Relaxed structures from a DFT study of these cases:
- I in place of one Ru atom 1.3 Å below the Al-terminated RuAl(100) surface
- I in place of one Ru atom 4.3 Å below the Al-terminated RuAl(100) surface

They can include metastable forms, forms that only their symmetry keeps from distorting, and reference structures, such as a clean host or a free molecule. Many lattices were held, and may come from another functional. Learned potentials proposed many of the starting structures, and made any amorphous part.

A slab (40 Al, 1 I and 31 Ru atoms), relaxed in rev-vdW-DF2 with the first 24 atoms held:
72
Lattice="8.4615 0 0 0 8.4615 0 0 0 25.5" pbc="T T F"
Al 0 0 5.5
Al 4.231 0 5.5
Al 2.115 2.115 5.5
Al 6.346 2.115 5.5
Al 0 4.231 5.5
Al 4.231 4.231 5.5
Al 2.115 6.346 5.5
Al 6.346 6.346 5.5
Ru 2.115 0 6.996
Ru 6.346 0 6.996
Ru 0 2.115 6.996
Ru 4.231 2.115 6.996
Ru 2.115 4.231 6.996
Ru 6.346 4.231 6.996
Ru 0 6.346 6.996
Ru 4.231 6.346 6.996
Al 0 0 8.492
Al 4.231 0 8.492
Al 2.115 2.115 8.492
Al 6.346 2.115 8.492
Al 0 4.231 8.492
Al 4.231 4.231 8.492
Al 2.115 6.346 8.492
Al 6.346 6.346 8.492
Ru 2.116 0 10.004
Ru 6.346 0 9.986
Ru 0 2.115 9.988
Ru 4.23 2.115 9.988
Ru 2.115 4.231 9.986
Ru 6.346 4.231 9.971
Ru 0 6.347 9.988
Ru 4.23 6.347 9.988
Al 0.031 0 11.468
Al 4.201 0 11.468
Al 2.115 2.085 11.468
Al 6.346 2.148 11.467
Al 4.263 4.231 11.467
Al 8.429 4.231 11.467
Al 6.346 6.313 11.467
Al 2.115 6.377 11.468
Ru 6.348 0 12.866
Ru 2.115 4.231 12.867
Ru 0 2.115 12.997
Ru 4.23 2.115 12.997
Ru 6.346 4.231 13.013
Ru 0 6.346 12.996
Ru 4.231 6.346 12.997
Ru 2.116 0 13.109
Al 4.446 0 14.341
Al 8.252 -0.001 14.343
Al 2.115 2.328 14.342
Al 2.114 6.134 14.342
Al 6.346 2.098 14.441
Al 0.017 4.23 14.442
Al 4.213 4.231 14.442
Al 6.346 6.364 14.442
I 2.125 0.001 15.879
Ru 6.347 0 16.043
Ru 2.115 4.231 16.043
Ru 6.343 4.231 15.983
Ru 0.07 2.046 16.114
Ru 4.159 2.043 16.115
Ru 0.07 6.415 16.112
Ru 4.159 6.419 16.115
Al 6.346 2.155 17.267
Al 4.269 4.231 17.267
Al 8.42 4.231 17.267
Al 6.346 6.306 17.266
Al 4.441 0 17.604
Al 2.113 2.321 17.599
Al 2.112 6.143 17.599
Al 8.263 8.46 17.594

A slab (40 Al, 1 I and 31 Ru atoms), relaxed in rev-vdW-DF2 with the first 24 atoms held:
72
Lattice="8.4615 0 0 0 8.4615 0 0 0 25.5" pbc="T T F"
Al 0 0 5.5
Al 4.231 0 5.5
Al 2.115 2.115 5.5
Al 6.346 2.115 5.5
Al 0 4.231 5.5
Al 4.231 4.231 5.5
Al 2.115 6.346 5.5
Al 6.346 6.346 5.5
Ru 2.115 0 6.996
Ru 6.346 0 6.996
Ru 0 2.115 6.996
Ru 4.231 2.115 6.996
Ru 2.115 4.231 6.996
Ru 6.346 4.231 6.996
Ru 0 6.346 6.996
Ru 4.231 6.346 6.996
Al 0 0 8.492
Al 4.231 0 8.492
Al 2.115 2.115 8.492
Al 6.346 2.115 8.492
Al 0 4.231 8.492
Al 4.231 4.231 8.492
Al 2.115 6.346 8.492
Al 6.346 6.346 8.492
Ru 2.116 0.001 9.98
Ru 6.347 0 9.985
Ru 4.232 2.117 9.987
Ru 8.46 2.117 9.986
Ru 2.116 4.232 9.985
Ru 6.346 4.23 9.984
Ru 4.232 6.344 9.987
Ru 8.459 6.344 9.986
Al 4.243 0 11.467
Al 2.115 2.128 11.467
Al 6.345 2.124 11.485
Al 4.24 4.23 11.485
Al 8.453 4.229 11.484
Al 2.114 6.338 11.467
Al 6.344 6.337 11.484
Al 8.453 8.46 11.467
Ru 2.118 0.002 12.943
Ru 6.348 0 12.956
Ru 0.013 2.099 12.982
Ru 4.217 2.101 12.987
Ru 2.116 4.233 12.956
Ru 6.346 4.23 12.986
Ru 0.012 6.358 12.976
Ru 4.215 6.358 12.982
Al 0.007 0 14.449
Al 2.114 2.12 14.442
Al 6.346 2.097 14.441
Al 0.02 4.219 14.437
Al 4.212 4.231 14.441
Al 2.116 6.353 14.449
Al 6.335 6.366 14.437
Al 4.235 8.459 14.442
Ru 0.016 2.083 16.034
Ru 4.216 2.1 16.033
Ru 2.115 4.238 16.008
Ru 6.345 4.23 15.987
Ru 0.013 6.358 15.987
Ru 4.199 6.362 16.034
Ru 6.354 8.46 16.008
Al 2.11 2.056 17.212
Al 4.173 8.456 17.212
Al 6.352 2.105 17.276
Al 0.007 4.235 17.262
Al 4.22 4.236 17.277
Al 2.09 6.402 17.283
Al 6.351 6.353 17.262
Al 0.056 8.436 17.283
I 1.529 7.874 19.741

A slab (40 Al, 1 I and 31 Ru atoms), relaxed in rev-vdW-DF2 with the first 24 atoms held:
72
Lattice="8.4615 0 0 0 8.4615 0 0 0 25.5" pbc="T T F"
Al 0 0 5.5
Al 4.231 0 5.5
Al 2.115 2.115 5.5
Al 6.346 2.115 5.5
Al 0 4.231 5.5
Al 4.231 4.231 5.5
Al 2.115 6.346 5.5
Al 6.346 6.346 5.5
Ru 2.115 0 6.996
Ru 6.346 0 6.996
Ru 0 2.115 6.996
Ru 4.231 2.115 6.996
Ru 2.115 4.231 6.996
Ru 6.346 4.231 6.996
Ru 0 6.346 6.996
Ru 4.231 6.346 6.996
Al 0 0 8.492
Al 4.231 0 8.492
Al 2.115 2.115 8.492
Al 6.346 2.115 8.492
Al 0 4.231 8.492
Al 4.231 4.231 8.492
Al 2.115 6.346 8.492
Al 6.346 6.346 8.492
Ru 0 2.116 9.911
Ru 4.231 6.346 9.911
Ru 2.118 0.002 10.012
Ru 6.344 0.002 10.012
Ru 4.231 2.116 10.005
Ru 2.118 4.229 10.012
Ru 6.344 4.229 10.012
Ru 0 6.346 10.088
Al 0 0.205 11.383
Al 0 4.026 11.384
Al 2.321 6.346 11.383
Al 6.142 6.346 11.383
Al 4.231 0.015 11.522
Al 2.131 2.116 11.522
Al 6.331 2.116 11.522
Al 4.231 4.216 11.522
I 0.001 6.348 12.914
Ru 0 2.115 13.048
Ru 4.231 2.116 13.046
Ru 2.064 4.282 13.036
Ru 6.398 4.282 13.036
Ru 4.231 6.346 13.048
Ru 2.065 8.41 13.036
Ru 6.397 8.411 13.036
Al 4.231 0.011 14.533
Al 2.126 2.116 14.533
Al 6.336 2.116 14.532
Al 4.231 4.221 14.532
Al 0 0.173 14.662
Al 0.001 4.059 14.661
Al 2.288 6.347 14.662
Al 6.175 6.347 14.662
Ru 4.231 2.117 16.107
Ru 2.108 4.241 16.119
Ru 6.355 4.24 16.119
Ru 0.001 6.348 16.071
Ru 2.108 8.455 16.119
Ru 6.355 8.455 16.12
Ru 0.001 2.117 16.229
Ru 4.232 6.348 16.23
Al 4.231 0.024 17.386
Al 2.138 2.117 17.386
Al 6.325 2.117 17.386
Al 4.231 4.211 17.386
Al 0.001 4.261 17.414
Al 2.087 6.348 17.415
Al 6.376 6.347 17.415
Al 0.001 8.434 17.415
